Relaxed surfaces of TaS2 (R3m)

Miller indices refer to the conventional cell with roughly a = 3.4 Å, c = 37.4 Å. A slab's termination, or an adsorbate's site, needn't be the most stable one. Unless it was free, the lattice is the bulk crystal's, which may come from another functional.

A (0001) slab (8 S and 4 Ta atoms), relaxed in r2SCAN+rVV10 with the first 4 atoms held:
12
Lattice="3.3425 0 0 0 5.792 0 0 0 23.9484" pbc="T T F"
S 1.671 0.948 10.505
S 0 3.844 10.505
S 1.671 2.876 13.406
S 0 5.772 13.406
S 1.671 2.88 7.45
S 0 5.776 7.45
Ta 0 1.914 8.982
Ta 1.671 4.81 8.982
Ta 0 1.908 14.955
Ta 1.671 4.804 14.955
S 1.671 2.875 16.502
S 0 5.771 16.502
